Relaxed point defects in HfTi5N5 (C2/m)

Each is one defect in a periodic cell, named by the atoms that it adds and removes. Nearby atoms may have rearranged, and its site needn't be the most stable one. Unless it was free, the lattice is the bulk crystal's, which may come from another functional.

Fe in place of one Ti atom (FeHf8N40Ti39, net moment 3.9 μB), relaxed in r2SCAN:
88
Lattice="9.5902 0 -0.0013 1.9246 8.6274 -5.728 -1.9246 8.6274 5.728" pbc="T T T"
Hf 11.508 8.627 -5.715
Ti 4.778 8.627 -4.829
N 9.562 8.627 -4.781
Ti 2.975 6.502 -3.817
N 7.688 6.48 -3.781
N 2.91 8.627 -3.79
Ti 7.796 8.627 -3.811
Ti 2.975 10.753 -3.817
N 7.688 10.775 -3.781
Ti 0.962 4.333 -2.864
Ti 5.757 6.465 -2.865
Fe 0.962 8.627 -2.864
Ti 5.757 10.789 -2.865
Ti 0.962 12.922 -2.864
Ti 3.738 4.32 -1.916
N 8.632 4.315 -1.948
N 3.826 6.48 -1.948
Ti 8.539 6.502 -1.913
Ti 3.719 8.627 -1.918
N 8.605 8.627 -1.939
N 3.826 10.775 -1.948
Ti 8.539 10.753 -1.913
Ti 3.738 12.934 -1.916
N 8.632 12.94 -1.948
N 6.738 2.161 -0.975
N 1.938 4.316 -0.978
N 6.737 6.471 -0.976
N 6.737 10.784 -0.976
N 1.938 12.939 -0.978
N 6.738 15.094 -0.975
Ti 1.962 2.154 -0.919
Ti 6.758 4.318 -0.918
Ti 1.961 6.493 -0.917
N 1.953 8.627 -0.949
Ti 6.737 8.627 -0.901
Ti 1.961 10.762 -0.917
Ti 6.758 12.937 -0.918
Ti 1.962 15.1 -0.919
N -0.001 2.154 0.005
Hf 4.797 2.158 -0.002
Hf 0 4.314 0
N 4.795 4.314 -0.001
N 0.001 6.473 -0.005
Hf 4.793 6.47 0
Hf 0.007 8.627 -0.014
N 4.793 8.627 0.001
N 0.001 10.782 -0.005
Hf 4.793 10.785 0
Hf 0 12.941 0
N 4.795 12.941 -0.001
N -0.001 15.101 0.005
Hf 4.797 15.097 -0.002
Ti 7.629 2.134 0.916
Ti 2.832 4.31 0.917
Ti 7.628 6.473 0.917
Ti 7.628 10.782 0.917
Ti 2.832 12.945 0.917
Ti 7.629 15.12 0.916
N 2.853 2.156 0.975
N 7.652 4.312 0.977
N 2.852 6.467 0.973
Ti 2.848 8.627 0.953
N 7.651 8.627 0.975
N 2.852 10.788 0.973
N 7.652 12.943 0.977
N 2.853 15.099 0.975
N 0.959 4.313 1.947
Ti 5.852 4.307 1.914
Ti 1.053 6.477 1.911
N 5.759 6.462 1.946
N 0.959 8.627 1.942
Ti 5.845 8.627 1.917
Ti 1.053 10.778 1.911
N 5.759 10.793 1.946
N 0.959 12.942 1.947
Ti 5.852 12.948 1.914
Ti 3.833 6.466 2.863
Ti -0.962 8.627 2.864
Ti 3.833 10.789 2.863
N 1.906 6.462 3.781
Ti 6.613 6.477 3.816
Ti 1.821 8.627 3.809
N 6.707 8.627 3.785
N 1.906 10.793 3.781
Ti 6.613 10.778 3.816
N 0.014 8.627 4.752
Ti 4.818 8.627 4.774
N 2.873 8.627 5.725

Fe in place of one N atom (FeHf8N39Ti40), relaxed in r2SCAN:
88
Lattice="9.5902 0 -0.0013 1.9246 8.6274 -5.728 -1.9246 8.6274 5.728" pbc="T T T"
Hf 11.498 8.627 -5.723
N 9.484 8.627 -4.856
Ti 4.754 8.627 -4.797
N 7.658 6.449 -3.78
Ti 2.955 6.533 -3.753
Ti 7.64 8.627 -3.831
Ti 2.955 10.722 -3.753
N 7.658 10.805 -3.78
N 2.838 8.627 -3.674
Ti 10.253 8.627 -3.009
Ti 0.966 4.307 -2.853
Ti 5.771 6.431 -2.857
Ti 5.771 10.824 -2.857
Ti 0.966 12.948 -2.853
Ti 4.265 8.627 -1.992
Ti 3.728 4.294 -1.899
N 8.626 4.306 -1.934
N 3.89 6.401 -1.934
Ti 8.533 6.456 -1.914
N 8.554 8.627 -1.946
Ti 8.533 10.798 -1.914
N 3.89 10.854 -1.934
N 8.626 12.949 -1.934
Ti 3.728 12.961 -1.899
Fe 2.247 8.627 -1.683
N 6.715 2.157 -0.983
N 1.936 4.276 -0.963
N 6.752 6.446 -0.957
N 6.752 10.809 -0.957
N 1.936 12.979 -0.963
N 6.715 15.098 -0.983
Ti 1.943 2.146 -0.892
Ti 6.763 4.302 -0.901
Ti 1.935 6.398 -0.879
Ti 6.807 8.627 -0.884
Ti 1.935 10.856 -0.879
Ti 6.763 12.953 -0.901
Ti 1.943 15.109 -0.892
N 9.571 2.149 0.021
Hf 4.778 2.161 0.001
Hf -0.005 4.297 0.022
N 4.791 4.31 0.01
N 0.007 6.46 -0.009
Hf 4.803 6.466 0.02
Hf 0.028 8.627 -0.009
N 4.865 8.627 0.03
N 0.007 10.795 -0.009
Hf 4.803 10.789 0.02
N 4.791 12.944 0.01
Hf -0.005 12.957 0.022
Hf 4.778 15.094 0.001
N 9.571 15.106 0.021
Ti 7.596 2.169 0.907
Ti 2.826 4.311 0.934
Ti 7.653 6.46 0.928
Ti 7.653 10.794 0.928
Ti 2.826 12.944 0.934
Ti 7.596 15.086 0.907
N 2.834 2.171 0.991
N 7.645 4.31 0.989
N 2.862 6.458 0.981
Ti 2.856 8.627 0.958
N 7.686 8.627 0.986
N 2.862 10.797 0.981
N 7.645 12.945 0.989
N 2.834 15.084 0.991
Ti 5.847 4.319 1.921
Ti 1.057 6.499 1.91
N 0.967 8.627 1.944
Ti 5.868 8.627 1.911
Ti 1.057 10.756 1.91
Ti 5.847 12.936 1.921
N 0.955 4.307 1.962
N 5.762 6.469 1.961
N 5.762 10.786 1.961
N 0.955 12.947 1.962
Ti 3.822 6.459 2.871
Ti -0.958 8.627 2.863
Ti 3.822 10.796 2.871
N 1.894 6.471 3.791
Ti 6.599 6.475 3.819
Ti 1.803 8.627 3.827
N 6.704 8.627 3.791
N 1.894 10.784 3.791
Ti 6.599 10.78 3.819
N -0.003 8.627 4.763
Ti 4.797 8.627 4.777
N 2.827 8.627 5.715

In in place of one Hf atom (Hf7InN40Ti40, net moment 0.1 μB), relaxed in r2SCAN:
88
Lattice="9.5902 0 -0.0013 1.9246 8.6274 -5.728 -1.9246 8.6274 5.728" pbc="T T T"
Ti 4.767 8.627 -4.803
N 9.543 8.627 -4.733
Ti 2.981 6.464 -3.811
N 7.682 6.472 -3.782
N 2.9 8.627 -3.756
Ti 7.736 8.627 -3.801
Ti 2.981 10.791 -3.811
N 7.682 10.783 -3.782
Ti 0.962 4.314 -2.864
Ti 5.756 6.468 -2.867
Ti 10.544 8.627 -2.855
Ti 5.756 10.786 -2.867
N 8.628 8.627 -1.951
Ti 3.746 4.314 -1.909
N 8.632 4.312 -1.948
N 3.832 6.473 -1.947
Ti 8.534 6.468 -1.913
Ti 3.754 8.627 -1.885
N 3.832 10.782 -1.947
Ti 8.534 10.787 -1.913
Ti 3.746 12.941 -1.909
N 8.632 12.943 -1.948
N 6.737 2.156 -0.976
N 1.94 4.311 -0.975
N 6.734 6.469 -0.976
N 1.943 8.627 -0.974
N 6.734 10.786 -0.976
N 1.94 12.944 -0.975
N 6.737 15.098 -0.976
Ti 1.969 2.159 -0.919
Ti 6.761 4.31 -0.92
Ti 1.962 6.47 -0.919
Ti 6.76 8.627 -0.923
Ti 1.962 10.785 -0.919
Ti 6.761 12.945 -0.92
Ti 1.969 15.095 -0.919
In 0 0 0
N 4.795 0 -0.001
N 0 2.172 0
Hf 4.795 2.158 -0.001
Hf 0 4.327 0
N 4.795 4.313 -0.001
N 0 6.474 0
Hf 4.795 6.466 -0.001
Hf 0 8.627 0
N 4.795 8.627 -0.001
N 0 10.78 0
Hf 4.795 10.789 -0.001
Hf 0 12.928 0
N 4.795 12.941 -0.001
N 0 15.083 0
Hf 4.795 15.097 -0.001
Ti 7.621 2.159 0.918
Ti 2.829 4.31 0.919
Ti 7.628 6.47 0.918
Ti 2.83 8.627 0.922
Ti 7.628 10.785 0.918
Ti 2.829 12.945 0.919
Ti 7.621 15.095 0.918
N 2.853 2.156 0.975
N 7.651 4.311 0.974
N 2.856 6.469 0.975
N 7.648 8.627 0.973
N 2.856 10.786 0.975
N 7.651 12.944 0.974
N 2.853 15.098 0.975
N 0.958 4.312 1.947
Ti 5.844 4.314 1.908
Ti 1.056 6.468 1.911
N 5.758 6.473 1.946
N 0.962 8.627 1.949
Ti 5.836 8.627 1.884
Ti 1.056 10.787 1.911
N 5.758 10.782 1.946
N 0.958 12.943 1.947
Ti 5.844 12.941 1.908
Ti -0.962 4.314 2.864
Ti 3.834 6.468 2.865
Ti -0.954 8.627 2.854
Ti 3.834 10.786 2.865
N 1.908 6.472 3.781
Ti 6.609 6.464 3.81
Ti 1.854 8.627 3.8
N 6.69 8.627 3.754
N 1.908 10.783 3.781
Ti 6.609 10.791 3.81
N 0.048 8.627 4.731
Ti 4.823 8.627 4.802

In in place of one Ti atom (Hf8InN40Ti39), relaxed in r2SCAN:
88
Lattice="9.5902 0 -0.0013 1.9246 8.6274 -5.728 -1.9246 8.6274 5.728" pbc="T T T"
N 9.514 8.629 -4.877
Ti 4.806 8.629 -4.839
Ti 3.01 6.507 -3.828
N 7.686 6.481 -3.784
N 2.994 8.629 -3.829
Ti 7.699 8.629 -3.842
Ti 3.01 10.75 -3.829
N 7.686 10.777 -3.784
Ti 0.965 4.358 -2.863
Ti 5.76 6.468 -2.864
In 0.965 8.629 -2.863
Ti 5.76 10.79 -2.864
Ti 0.965 12.899 -2.863
Ti 3.744 4.333 -1.912
N 8.636 4.331 -1.947
N 3.835 6.481 -1.943
Ti 8.51 6.507 -1.899
Ti 3.822 8.629 -1.886
N 8.526 8.629 -1.898
N 3.835 10.777 -1.943
Ti 8.51 10.751 -1.899
Ti 3.744 12.925 -1.912
N 8.636 12.928 -1.948
N 6.734 2.167 -0.996
N 1.942 4.328 -0.977
N 6.73 6.464 -0.962
N 6.73 10.795 -0.962
N 1.942 12.93 -0.977
N 6.734 15.091 -0.996
Ti 1.962 2.168 -0.928
Ti 6.763 4.32 -0.919
Ti 1.98 6.498 -0.882
N 2.007 8.629 -0.85
Ti 6.714 8.629 -0.888
Ti 1.98 10.76 -0.881
Ti 6.763 12.938 -0.919
Ti 1.963 15.09 -0.929
N 0.003 2.154 -0.001
Hf 4.798 2.168 -0.009
Hf 0.003 4.315 0.001
N 4.798 4.315 0
N 0.003 6.477 0.003
Hf 4.798 6.463 0.009
N 4.792 8.629 0.031
N 0.003 10.781 0.003
Hf 4.798 10.795 0.009
Hf 0.003 12.943 0.001
N 4.798 12.943 0
N 0.003 15.104 -0.001
Hf 4.798 15.09 -0.009
Hf -0.01 8.629 0.059
Ti 7.616 2.133 0.882
Ti 2.833 4.311 0.919
Ti 7.633 6.463 0.929
Ti 7.633 10.795 0.929
Ti 2.833 12.947 0.92
Ti 7.616 15.125 0.883
N 2.866 2.167 0.963
N 7.654 4.302 0.977
N 2.862 6.464 0.997
Ti 2.872 8.629 1.005
N 7.64 8.629 0.987
N 2.862 10.795 0.997
N 7.654 12.956 0.977
N 2.866 15.091 0.962
N 0.96 4.3 1.948
Ti 5.852 4.298 1.913
N 5.764 6.45 1.949
Ti 1.048 6.46 1.919
Ti 5.842 8.629 1.917
Ti 1.048 10.798 1.919
N 5.764 10.808 1.949
N 0.96 12.958 1.948
Ti 5.852 12.961 1.913
N 0.973 8.629 1.958
Ti 3.836 6.445 2.864
Ti -0.959 8.629 2.865
Ti 3.836 10.813 2.864
N 1.907 6.45 3.78
Ti 6.623 6.46 3.81
Ti 1.829 8.629 3.812
N 6.698 8.629 3.771
N 1.907 10.808 3.78
Ti 6.624 10.798 3.81
N 0.031 8.629 4.742
Ti 4.799 8.629 4.724
N 2.879 8.629 5.698
Hf 7.682 8.629 5.67

In in place of one N atom (Hf8InN39Ti40), relaxed in r2SCAN:
88
Lattice="9.5902 0 -0.0013 1.9246 8.6274 -5.728 -1.9246 8.6274 5.728" pbc="T T T"
N 9.449 8.627 -4.914
Ti 4.767 8.627 -4.826
N 7.66 6.449 -3.789
Ti 2.951 6.527 -3.76
N 2.903 8.627 -3.776
Ti 7.611 8.627 -3.837
Ti 2.951 10.727 -3.76
N 7.66 10.806 -3.789
Ti 10.194 8.627 -3.146
Ti 5.794 6.409 -2.862
Ti 5.794 10.846 -2.862
Ti 4.511 8.627 -2.094
N 8.574 8.627 -1.975
Ti 3.722 4.29 -1.897
N 8.622 4.296 -1.937
N 3.895 6.407 -1.945
Ti 8.575 6.45 -1.928
N 3.895 10.848 -1.945
Ti 8.575 10.805 -1.928
Ti 3.722 12.965 -1.897
N 8.622 12.959 -1.937
In 2.202 8.627 -1.342
N 6.707 2.16 -0.994
N 1.93 4.21 -0.956
N 6.773 6.43 -0.959
N 6.773 10.825 -0.959
N 1.93 13.045 -0.956
N 6.707 15.095 -0.994
Ti 1.936 2.147 -0.898
Ti 6.765 4.3 -0.909
Ti 6.824 8.627 -0.921
Ti 6.765 12.955 -0.909
Ti 1.936 15.108 -0.898
Ti 1.925 6.222 -0.828
Ti 1.925 11.032 -0.828
N 9.565 2.14 0.015
Hf 4.777 2.161 -0.007
N 4.792 4.31 0.008
Hf 9.571 4.28 0.025
N 0.001 6.446 0.013
Hf 4.799 6.469 0.013
N 4.884 8.627 -0.005
N 0.001 10.809 0.013
Hf 4.799 10.786 0.013
N 4.792 12.945 0.008
Hf 9.571 12.975 0.025
Hf 4.777 15.093 -0.007
N 9.565 15.115 0.015
Hf 9.524 8.627 0.057
Ti 7.596 2.177 0.899
Ti 2.826 4.287 0.945
Ti 7.652 6.446 0.929
Ti 7.652 10.809 0.929
Ti 2.826 12.968 0.945
Ti 7.596 15.078 0.899
N 2.832 2.164 0.984
N 7.638 4.312 0.986
N 2.864 6.428 1.004
N 7.65 8.627 1.01
N 2.864 10.827 1.004
N 7.638 12.943 0.986
N 2.832 15.091 0.984
Ti 2.933 8.627 1.154
Ti 5.843 4.314 1.917
Ti 1.053 6.485 1.921
Ti 5.856 8.627 1.9
Ti 1.053 10.77 1.921
Ti 5.843 12.941 1.917
N 0.948 4.296 1.969
N 5.762 6.458 1.951
N 0.954 8.627 1.958
N 5.762 10.797 1.951
N 0.948 12.959 1.969
Ti 8.618 4.339 2.87
Ti 3.82 6.436 2.864
Ti -0.967 8.627 2.88
Ti 3.82 10.819 2.864
Ti 8.618 12.916 2.87
N 1.894 6.466 3.795
Ti 6.592 6.481 3.812
Ti 1.804 8.627 3.822
N 6.685 8.627 3.772
N 1.894 10.789 3.795
Ti 6.592 10.774 3.812
N -0.012 8.627 4.753
Ti 4.773 8.627 4.75
N 2.824 8.627 5.693
Hf 7.635 8.627 5.707

Y in place of one Hf atom (Hf7N40Ti40Y), relaxed in r2SCAN:
88
Lattice="9.5902 0 -0.0013 1.9246 8.6274 -5.728 -1.9246 8.6274 5.728" pbc="T T T"
Ti 4.769 8.627 -4.812
N 9.503 8.627 -4.716
Ti 2.979 6.464 -3.816
N 7.678 6.468 -3.781
Ti 7.737 8.627 -3.803
Ti 2.979 10.791 -3.816
N 7.678 10.787 -3.781
N 2.928 8.627 -3.714
Ti 0.962 4.314 -2.864
Ti 5.755 6.463 -2.862
Ti 10.542 8.627 -2.855
Ti 5.755 10.792 -2.862
N 8.63 4.319 -1.95
N 8.63 12.936 -1.95
Ti 3.745 4.313 -1.91
N 3.833 6.469 -1.946
Ti 8.531 6.474 -1.914
Ti 3.751 8.627 -1.889
N 8.624 8.627 -1.947
N 3.833 10.786 -1.946
Ti 8.531 10.781 -1.914
Ti 3.745 12.941 -1.91
N 6.736 2.16 -0.977
N 1.942 4.319 -0.977
N 6.733 6.47 -0.977
N 1.944 8.627 -0.971
N 6.733 10.785 -0.977
N 1.942 12.936 -0.977
N 6.736 15.095 -0.977
Ti 1.963 2.166 -0.918
Ti 6.758 4.315 -0.92
Ti 1.965 6.472 -0.916
Ti 6.755 8.627 -0.925
Ti 1.965 10.783 -0.916
Ti 6.758 12.94 -0.92
Ti 1.963 15.089 -0.918
Y 0 0 0
N 4.795 0 -0.001
N 0 2.228 0
Hf 4.795 2.159 -0.001
Hf 0 4.34 0
N 4.795 4.314 -0.001
N 0 6.484 0
Hf 4.795 6.467 -0.001
Hf 0 8.627 0
N 4.795 8.627 -0.001
N 0 10.771 0
Hf 4.795 10.788 -0.001
Hf 0 12.915 0
N 4.795 12.941 -0.001
N 0 15.027 0
Hf 4.795 15.096 -0.001
Ti 7.627 2.166 0.917
Ti 2.833 4.315 0.919
Ti 7.625 6.472 0.915
Ti 2.835 8.627 0.924
Ti 7.625 10.783 0.915
Ti 2.833 12.94 0.919
Ti 7.627 15.089 0.917
N 2.854 2.16 0.976
N 7.648 4.319 0.975
N 2.857 6.47 0.976
N 7.646 8.627 0.97
N 2.857 10.785 0.976
N 7.648 12.936 0.975
N 2.854 15.095 0.976
N 0.96 4.319 1.949
Ti 5.845 4.313 1.909
Ti 1.059 6.474 1.913
N 5.757 6.469 1.945
N 0.966 8.627 1.946
Ti 5.839 8.627 1.888
Ti 1.059 10.781 1.913
N 5.757 10.786 1.945
N 0.96 12.936 1.949
Ti 5.845 12.941 1.909
Ti -0.962 4.314 2.864
Ti 3.835 6.463 2.861
Ti -0.952 8.627 2.854
Ti 3.835 10.792 2.861
N 6.663 8.627 3.712
N 1.912 6.468 3.78
Ti 6.612 6.464 3.814
Ti 1.854 8.627 3.802
N 1.912 10.787 3.78
Ti 6.612 10.791 3.814
N 0.088 8.627 4.715
Ti 4.821 8.627 4.81

Y in place of one Ti atom (Hf8N40Ti39Y), relaxed in r2SCAN:
88
Lattice="9.5902 0 -0.0013 1.9246 8.6274 -5.728 -1.9246 8.6274 5.728" pbc="T T T"
N 9.513 8.627 -4.886
Ti 4.793 8.627 -4.839
Ti 3.025 6.469 -3.829
N 7.673 6.472 -3.788
N 3.013 8.627 -3.838
Ti 7.719 8.627 -3.842
Ti 3.025 10.786 -3.829
N 7.673 10.783 -3.788
Ti 0.962 4.375 -2.864
Ti 5.757 6.466 -2.865
Y 0.962 8.627 -2.864
Ti 5.757 10.789 -2.865
Ti 0.962 12.88 -2.864
Ti 3.744 4.328 -1.912
N 8.629 4.328 -1.948
N 3.842 6.472 -1.941
Ti 8.49 6.469 -1.9
Ti 3.796 8.627 -1.887
N 8.502 8.627 -1.891
N 3.842 10.783 -1.941
Ti 8.49 10.786 -1.9
Ti 3.744 12.927 -1.912
N 8.629 12.926 -1.948
N 6.73 2.164 -1.002
N 1.943 4.325 -0.973
N 6.721 6.465 -0.962
N 6.721 10.79 -0.962
N 1.943 12.929 -0.973
N 6.73 15.091 -1.002
Ti 1.961 2.171 -0.93
Ti 6.753 4.316 -0.92
Ti 1.985 6.467 -0.865
Ti 6.722 8.627 -0.89
Ti 1.985 10.788 -0.865
Ti 6.753 12.939 -0.92
Ti 1.961 15.084 -0.93
N 2.002 8.627 -0.843
Hf 4.794 2.163 -0.011
N 9.594 2.157 -0.017
Hf 0 4.314 0
N 4.795 4.314 -0.001
N -0.004 6.471 0.016
Hf 4.797 6.464 0.01
N 4.786 8.627 0.034
N -0.004 10.784 0.016
Hf 4.797 10.79 0.01
Hf 0 12.941 0
N 4.795 12.941 -0.001
Hf 4.794 15.092 -0.011
N 9.594 15.098 -0.017
Hf -0.014 8.627 0.052
Ti 7.605 2.16 0.864
Ti 2.837 4.312 0.919
Ti 7.629 6.457 0.928
Ti 7.629 10.798 0.928
Ti 2.837 12.943 0.919
Ti 7.605 15.094 0.864
N 2.869 2.163 0.961
N 7.648 4.302 0.972
N 2.86 6.464 1.001
Ti 2.859 8.627 0.985
N 7.636 8.627 0.986
N 2.86 10.791 1.001
N 7.648 12.953 0.972
N 2.869 15.092 0.961
N 0.961 4.299 1.946
Ti 5.846 4.299 1.91
Ti 1.045 6.453 1.922
N 5.76 6.455 1.948
Ti 5.845 8.627 1.915
Ti 1.045 10.802 1.922
N 5.76 10.8 1.948
N 0.961 12.956 1.946
Ti 5.846 12.955 1.91
N 0.968 8.627 1.962
Ti 3.833 6.446 2.863
Ti -0.962 8.627 2.864
Ti 3.833 10.809 2.863
N 1.906 6.455 3.778
Ti 6.62 6.453 3.805
Ti 1.82 8.627 3.812
N 6.698 8.627 3.765
N 1.906 10.8 3.778
Ti 6.62 10.802 3.805
N 0.03 8.627 4.741
Ti 4.807 8.627 4.741
N 2.879 8.627 5.693
Hf 7.679 8.627 5.675

Y in place of one N atom (Hf8N39Ti40Y), relaxed in r2SCAN:
88
Lattice="9.5902 0 -0.0013 1.9246 8.6274 -5.728 -1.9246 8.6274 5.728" pbc="T T T"
Hf 1.925 8.649 -5.702
Ti 4.849 8.715 -4.976
N 9.593 8.649 -4.742
Ti 2.983 6.341 -3.857
Ti 2.948 10.962 -3.862
N 7.606 6.497 -3.767
Ti 7.785 8.734 -3.847
N 7.663 10.84 -3.794
Ti 5.809 7.428 -2.969
Ti 5.735 10.772 -2.903
Ti 5.699 5.525 -2.848
Ti 10.378 8.643 -2.804
N 3.83 6.337 -1.988
Y 3.678 8.688 -2.045
N 3.798 10.949 -1.974
N 8.593 12.98 -1.956
Ti 3.653 4.24 -1.92
N 8.629 4.302 -1.947
Ti 8.481 6.461 -1.918
N 8.579 8.678 -1.924
Ti 8.505 10.835 -1.91
Ti 3.715 13.013 -1.944
N 6.737 2.173 -0.965
N 1.88 4.327 -0.982
N 6.684 6.487 -1.013
Ti 1.88 10.819 -0.981
N 6.701 10.826 -0.977
N 1.899 12.984 -1.022
N 6.725 15.128 -0.972
Ti 1.925 2.16 -0.916
Ti 6.759 4.277 -0.864
Ti 1.883 6.48 -0.947
N 1.793 8.647 -0.946
Ti 6.745 8.715 -0.863
Ti 6.725 12.972 -0.926
Ti 1.937 15.148 -0.924
N 4.786 12.959 -0.074
Hf 4.788 2.2 -0.02
N 9.575 2.186 0.019
Hf 9.555 4.35 -0.01
Hf 4.758 6.487 -0.026
N 9.542 6.496 -0.002
Hf 9.512 8.649 0.028
Hf 4.75 10.822 -0.019
N 9.544 10.809 -0.011
Hf 9.549 12.965 -0.025
Hf 4.781 15.115 -0.01
N 9.578 15.12 0.013
N 4.751 4.332 0.056
N 4.755 8.664 0.099
Ti 2.786 12.896 0.834
N 2.84 2.205 0.945
Ti 2.819 4.347 0.895
Ti 7.581 6.504 0.927
Ti 2.777 8.654 0.897
N 2.804 10.798 0.941
Ti 7.588 10.808 0.922
Ti 7.634 15.13 0.937
Ti 7.641 2.177 0.963
N 7.628 4.349 1.002
N 2.819 6.496 0.955
N 7.601 8.651 1.021
N 7.634 12.971 0.954
N 2.862 15.106 0.984
Ti 5.815 4.348 1.92
N 0.931 4.389 1.931
Ti 1.03 6.501 1.896
N 5.713 6.505 1.943
N 0.92 8.657 1.934
Ti 5.812 8.661 1.941
Ti 1.013 10.806 1.883
N 5.717 10.791 1.948
N 0.887 12.892 1.922
Ti 5.864 12.882 1.896
Ti 8.58 4.385 2.855
Ti 3.812 6.506 2.854
Ti 8.602 8.643 2.877
Ti 3.807 10.918 2.852
Ti 8.577 12.937 2.85
N 1.899 6.52 3.766
Ti 6.602 6.51 3.828
Ti 1.805 8.659 3.776
N 6.698 8.657 3.817
N 1.887 10.781 3.761
Ti 6.617 10.801 3.838
N -0.011 8.65 4.7
Ti 4.832 8.658 4.837
N 2.891 8.674 5.631
